Relaxed point defects in NbMo3Si4Co4 (Cm)

Each is one defect in a periodic cell, named by the atoms that it adds and removes. Nearby atoms may have rearranged, and its site needn't be the most stable one. Unless it was free, the lattice is the bulk crystal's, which may come from another functional.

One Nb vacancy (Co32Mo24Nb7Si32, net moment 1.9 μB), relaxed in r2SCAN:
95
Lattice="8.0881 0 -7.6462 -0.0056 -9.4638 7.6543 -16.1762 -18.9276 15.2923" pbc="T T T"
Mo 5.417 -4.749 -3.32
Si 5.551 -7.098 -1.907
Co 3.444 -5.925 -1.943
Co 3.43 -3.558 -1.919
Mo 1.386 -7.095 -0.532
Mo 1.39 -2.376 -0.536
Si 4.038 -7.092 -0.003
Nb 2.701 -9.462 0.514
Nb 2.709 -4.708 0.514
Si 2.514 -11.825 1.926
Co 4.639 -10.659 1.922
Co 0.57 -10.644 1.909
Si -1.578 -9.364 1.933
Co 0.609 -8.271 1.915
Co 4.636 -8.283 1.922
Si 2.528 -7.088 1.925
Co 0.595 -5.92 1.919
Si -1.516 -4.764 1.927
Co 0.594 -3.547 1.918
Mo -1.366 -11.797 3.37
Mo 2.682 -9.464 3.385
Mo -1.339 -7.116 3.392
Si -4.034 -11.819 3.814
Si 4.043 -11.84 3.824
Si 0.018 -9.466 3.827
Si -4.005 -7.163 3.79
Mo -2.673 -14.185 4.325
Mo 1.364 -11.818 4.33
Mo -2.657 -9.449 4.345
Mo 1.375 -7.111 4.337
Co -4.65 -15.386 5.744
Co -0.6 -15.381 5.72
Si 1.497 -14.202 5.729
Co -4.652 -13.02 5.728
Co -0.6 -13.004 5.734
Si -2.542 -11.826 5.731
Co -4.664 -10.647 5.715
Co -4.661 -8.294 5.719
Co -0.593 -10.644 5.755
Si 1.523 -9.467 5.778
Co -0.583 -8.281 5.763
Mo -6.687 -16.559 7.117
Mo -2.658 -14.2 7.119
Mo -6.704 -11.827 7.113
Mo -2.659 -9.466 7.121
Si -8.086 -14.192 7.647
Si -4.053 -11.839 7.647
Si -8.041 -18.929 7.671
Si -0.021 -18.926 7.654
Si -4.036 -16.632 7.666
Si -0.004 -14.195 7.651
Co -5.44 -18.936 8.134
Nb -1.347 -16.562 8.145
Nb -5.38 -14.222 8.165
Nb -1.352 -11.833 8.173
Co -3.526 -19.96 9.547
Si -5.576 -21.282 9.555
Co -7.488 -20.116 9.559
Si -9.605 -18.928 9.56
Co -7.463 -17.751 9.568
Si -5.551 -16.582 9.563
Co -3.45 -15.486 9.565
Co -7.476 -15.388 9.567
Si -9.606 -14.178 9.57
Co -3.45 -13.065 9.565
Co -7.495 -13.005 9.562
Mo -9.447 -21.291 11.007
Mo -5.418 -18.963 10.965
Mo -9.445 -16.561 11.006
Mo -5.403 -14.204 11.017
Si -8.1 -18.925 11.469
Si -12.127 -16.561 11.465
Si -8.083 -14.185 11.463
Mo -6.718 -21.278 11.972
Mo -10.767 -18.932 11.968
Mo -6.722 -16.558 11.977
Co -8.678 -24.848 13.39
Si -6.59 -23.659 13.38
Co -8.694 -22.468 13.376
Si -10.64 -21.306 13.374
Co -12.738 -20.112 13.379
Co -8.713 -20.111 13.38
Si -6.601 -18.921 13.372
Co -12.727 -17.763 13.396
Co -8.715 -17.741 13.377
Si -10.638 -16.541 13.365
Mo -10.743 -23.652 14.765
Mo -10.798 -18.917 14.77
Si -12.153 -21.246 15.288
Nb -9.431 -26.026 15.822
Nb -9.442 -21.277 15.822
Co -11.537 -24.813 17.211
Co -11.538 -22.418 17.208
Mo -13.492 -23.658 18.665
Si -16.169 -23.659 19.115

One Mo vacancy (Co32Mo23Nb8Si32, net moment 1.8 μB), relaxed in r2SCAN:
95
Lattice="8.0881 0 -7.6462 -0.0056 -9.4638 7.6543 -16.1762 -18.9276 15.2923" pbc="T T T"
Si 8.085 -0.001 -7.642
Si 4.049 -2.376 -3.828
Mo 5.415 -4.741 -3.314
Si 5.541 -7.082 -1.906
Co 3.438 -5.918 -1.935
Co 3.436 -3.554 -1.913
Mo 1.393 -7.099 -0.527
Mo 1.395 -2.346 -0.518
Si 4.039 -7.101 -0.003
Si 0.002 -4.735 -0.001
Nb 2.699 -9.463 0.504
Nb 2.703 -4.737 0.518
Si 2.515 -11.816 1.932
Co 4.637 -10.659 1.921
Co 0.568 -10.643 1.922
Si -1.601 -9.357 1.923
Co 0.608 -8.272 1.92
Co 4.636 -8.288 1.922
Si 2.528 -7.096 1.93
Co 0.594 -5.925 1.926
Si -1.518 -4.766 1.929
Co 0.587 -3.552 1.919
Mo -1.357 -11.825 3.372
Mo 2.688 -9.467 3.381
Mo -1.354 -7.111 3.384
Si -4.047 -11.81 3.833
Si -0.004 -9.467 3.817
Si -4.022 -7.155 3.803
Mo -2.671 -14.187 4.332
Mo 1.367 -11.829 4.338
Mo -2.689 -9.458 4.344
Mo 1.371 -7.095 4.338
Co -4.647 -15.387 5.748
Co -0.6 -15.382 5.721
Si 1.496 -14.192 5.735
Co -4.66 -13.027 5.732
Co -0.607 -13.005 5.742
Si -2.55 -11.837 5.737
Co -4.65 -10.652 5.721
Co -0.62 -10.647 5.734
Si 1.492 -9.461 5.748
Co -4.64 -8.294 5.704
Co -0.616 -8.279 5.737
Mo -6.696 -16.564 7.12
Mo -2.658 -14.205 7.124
Mo -6.701 -11.822 7.126
Mo -2.658 -9.466 7.13
Si -8.091 -14.182 7.649
Si -4.052 -11.833 7.648
Si -8.082 -9.464 7.641
Si -4.022 -16.598 7.657
Nb -1.33 -16.562 8.136
Nb -5.389 -18.951 8.224
Nb -5.389 -14.19 8.164
Nb -1.343 -11.831 8.182
Si -5.575 -21.325 9.592
Co -7.476 -20.12 9.572
Co -3.514 -20.002 9.6
Si -9.6 -18.929 9.577
Co -7.463 -17.738 9.563
Si -5.563 -16.53 9.585
Co -3.453 -15.488 9.575
Co -7.487 -15.378 9.562
Si -9.606 -14.18 9.573
Co -3.451 -13.065 9.57
Co -7.495 -12.999 9.573
Mo -9.458 -21.294 11.015
Co -5.419 -18.927 11.02
Mo -9.45 -16.561 11.011
Mo -5.401 -14.199 11.021
Si -8.054 -18.929 11.45
Si -12.126 -16.559 11.464
Si -8.082 -14.192 11.468
Mo -6.735 -21.314 11.993
Mo -10.76 -18.933 11.966
Mo -6.725 -16.545 11.987
Si -6.57 -18.93 13.345
Co -8.69 -24.847 13.389
Si -6.595 -23.668 13.386
Co -8.694 -22.47 13.378
Si -10.633 -21.29 13.377
Co -12.746 -20.108 13.378
Co -8.692 -20.111 13.365
Co -12.746 -17.757 13.372
Co -8.683 -17.743 13.355
Si -10.629 -16.565 13.362
Mo -10.745 -23.651 14.771
Mo -10.743 -18.912 14.759
Si -12.132 -21.283 15.299
Nb -9.43 -26.027 15.825
Nb -9.442 -21.264 15.825
Co -11.536 -24.819 17.214
Co -11.538 -22.434 17.223
Mo -13.486 -23.658 18.669
Si -16.174 -23.659 19.118

One Co vacancy (Co31Mo24Nb8Si32, net moment 1.5 μB), relaxed in r2SCAN:
95
Lattice="8.0881 0 -7.6462 -0.0056 -9.4638 7.6543 -16.1762 -18.9276 15.2923" pbc="T T T"
Mo 5.423 -4.755 -3.308
Co 3.453 -5.918 -1.918
Co 3.434 -3.554 -1.922
Mo 1.386 -7.099 -0.529
Mo 1.386 -2.371 -0.538
Si 8.049 -9.413 -0.018
Si 4.041 -7.098 -0.012
Nb 2.699 -9.469 0.518
Nb 2.701 -4.734 0.517
Si 2.519 -11.83 1.931
Co 0.586 -10.641 1.936
Co 4.628 -10.643 1.927
Si -1.52 -9.469 1.915
Co 0.598 -8.269 1.901
Co 4.632 -8.288 1.928
Si 2.528 -7.103 1.923
Co 0.601 -5.914 1.902
Si -1.519 -4.731 1.922
Co 0.595 -3.541 1.914
Mo -1.359 -11.82 3.371
Mo 2.675 -9.466 3.366
Mo -1.375 -7.112 3.359
Si 0 -14.184 3.825
Si 4.039 -11.832 3.827
Si -0.029 -9.41 3.84
Si -4.032 -7.093 3.825
Si 0.001 -4.747 3.813
Mo -2.671 -14.19 4.331
Mo 1.365 -11.825 4.335
Mo -2.688 -9.447 4.302
Mo 1.372 -7.076 4.325
Co -4.643 -15.367 5.722
Co -0.614 -15.363 5.73
Si 1.499 -14.208 5.732
Co -4.65 -13.017 5.726
Co -0.617 -12.966 5.731
Si -2.553 -11.796 5.727
Co -4.654 -10.645 5.723
Co -0.612 -10.557 5.727
Si 1.474 -9.448 5.73
Co -4.672 -8.294 5.723
Si -2.47 -7.231 5.726
Mo -6.692 -16.546 7.129
Mo -2.656 -14.19 7.116
Mo -6.702 -11.828 7.118
Mo -2.669 -9.452 7.144
Si -4.056 -16.563 7.641
Si -0.012 -14.186 7.645
Si -4.054 -11.835 7.647
Nb -5.401 -18.921 8.164
Nb -1.352 -16.558 8.172
Nb -5.391 -14.206 8.166
Nb -1.345 -11.82 8.169
Co -7.5 -20.106 9.541
Si -5.569 -21.291 9.571
Co -3.46 -20.107 9.559
Si -9.608 -18.931 9.576
Co -3.458 -17.753 9.553
Co -7.492 -17.733 9.581
Si -5.56 -16.567 9.577
Co -7.486 -15.379 9.577
Co -3.455 -15.375 9.561
Si -9.606 -14.197 9.572
Co -7.496 -13.003 9.564
Co -3.454 -13.02 9.57
Mo -9.449 -21.299 11.013
Mo -5.404 -18.93 11.017
Mo -9.451 -16.56 11.011
Mo -5.404 -14.2 11.019
Si -4.048 -21.302 11.468
Si -8.088 -18.933 11.468
Si -12.127 -16.567 11.465
Mo -6.724 -21.294 11.976
Mo -10.763 -18.933 11.976
Mo -6.723 -16.562 11.976
Co -8.685 -24.941 13.374
Si -6.589 -23.655 13.38
Co -8.704 -22.516 13.374
Si -10.641 -21.302 13.373
Co -12.76 -20.1 13.374
Co -8.703 -20.131 13.378
Si -6.601 -18.935 13.378
Co -12.738 -17.748 13.368
Co -8.704 -17.741 13.377
Si -10.636 -16.559 13.375
Mo -10.738 -23.68 14.753
Mo -10.75 -18.933 14.762
Si -8.096 -23.676 15.302
Si -12.144 -21.293 15.288
Si -8.1 -18.931 15.294
Nb -9.446 -26.029 15.823
Nb -9.438 -21.3 15.816
Co -11.543 -24.839 17.217
Co -11.542 -22.485 17.206
Mo -13.497 -23.679 18.661

One Si vacancy (Co32Mo24Nb8Si31, net moment 2.5 μB), relaxed in r2SCAN:
95
Lattice="8.0881 0 -7.6462 -0.0056 -9.4638 7.6543 -16.1762 -18.9276 15.2923" pbc="T T T"
Mo 5.412 -4.736 -3.317
Co 3.439 -5.933 -1.921
Co 3.433 -3.561 -1.919
Mo 1.393 -7.081 -0.543
Mo 1.388 -2.36 -0.528
Si 8.073 -9.464 0.017
Si 4.041 -7.1 0.003
Nb 2.702 -9.464 0.467
Nb 2.699 -4.732 0.521
Si 2.522 -11.822 1.923
Co 0.595 -10.649 1.898
Co 4.644 -10.633 1.919
Si -1.487 -9.464 1.868
Co 0.595 -8.278 1.898
Co 4.644 -8.294 1.919
Si 2.522 -7.106 1.923
Co 0.59 -5.923 1.92
Si -1.517 -4.73 1.924
Co 0.589 -3.543 1.914
Mo -1.362 -11.814 3.367
Mo 2.681 -9.464 3.365
Mo -1.362 -7.113 3.367
Si 4.043 -11.826 3.821
Si -0.001 -9.464 3.808
Si 0.001 -4.733 3.82
Mo -2.676 -14.191 4.329
Mo 1.366 -11.824 4.327
Mo -2.668 -9.464 4.317
Mo 1.366 -7.103 4.327
Si -2.561 -16.549 5.73
Co -4.655 -15.367 5.727
Co -0.616 -15.371 5.728
Si 1.491 -14.188 5.731
Co -4.649 -12.995 5.725
Co -0.615 -13.001 5.731
Si -2.549 -11.825 5.731
Co -4.767 -10.596 5.718
Co -0.61 -10.649 5.73
Si 1.485 -9.464 5.734
Co -4.767 -8.332 5.718
Co -0.61 -8.279 5.73
Si -2.549 -7.103 5.731
Mo -6.7 -16.567 7.118
Mo -2.66 -14.191 7.119
Mo -6.695 -11.847 7.103
Mo -2.661 -9.464 7.129
Si -4.047 -11.828 7.65
Si -4.051 -16.564 7.65
Si -0.01 -14.193 7.651
Nb -5.39 -18.928 8.173
Nb -1.339 -16.567 8.16
Nb -5.39 -14.195 8.168
Nb -1.349 -11.818 8.173
Si -5.567 -21.294 9.58
Co -7.491 -20.114 9.578
Co -3.448 -20.1 9.567
Si -9.565 -18.928 9.635
Co -3.448 -17.755 9.567
Co -7.491 -17.742 9.578
Si -5.567 -16.562 9.58
Co -7.499 -15.385 9.56
Co -3.45 -15.373 9.562
Si -9.605 -14.198 9.57
Co -7.498 -13.005 9.566
Co -3.452 -13.017 9.569
Mo -9.442 -21.284 11.025
Mo -9.442 -16.571 11.025
Mo -5.408 -14.192 11.015
Mo -5.397 -18.928 11.073
Si -4.038 -21.299 11.465
Si -4.038 -16.557 11.465
Si -8.087 -14.195 11.466
Si -7.947 -18.928 11.61
Mo -6.712 -21.294 11.994
Mo -10.758 -18.928 11.987
Mo -6.712 -16.561 11.994
Co -8.703 -24.855 13.377
Si -6.597 -23.667 13.377
Co -8.704 -22.484 13.374
Si -10.649 -21.306 13.376
Co -12.749 -20.108 13.374
Co -8.745 -20.139 13.38
Co -12.749 -17.747 13.374
Co -8.745 -17.717 13.38
Mo -10.748 -23.664 14.766
Mo -10.748 -18.928 14.752
Si -7.982 -18.928 15.158
Si -8.098 -23.662 15.297
Si -12.139 -21.292 15.296
Nb -9.437 -26.037 15.819
Nb -9.427 -21.288 15.806
Co -11.54 -24.838 17.215
Co -11.538 -22.482 17.208
Mo -13.496 -23.663 18.661
Si -12.133 -26.03 19.114
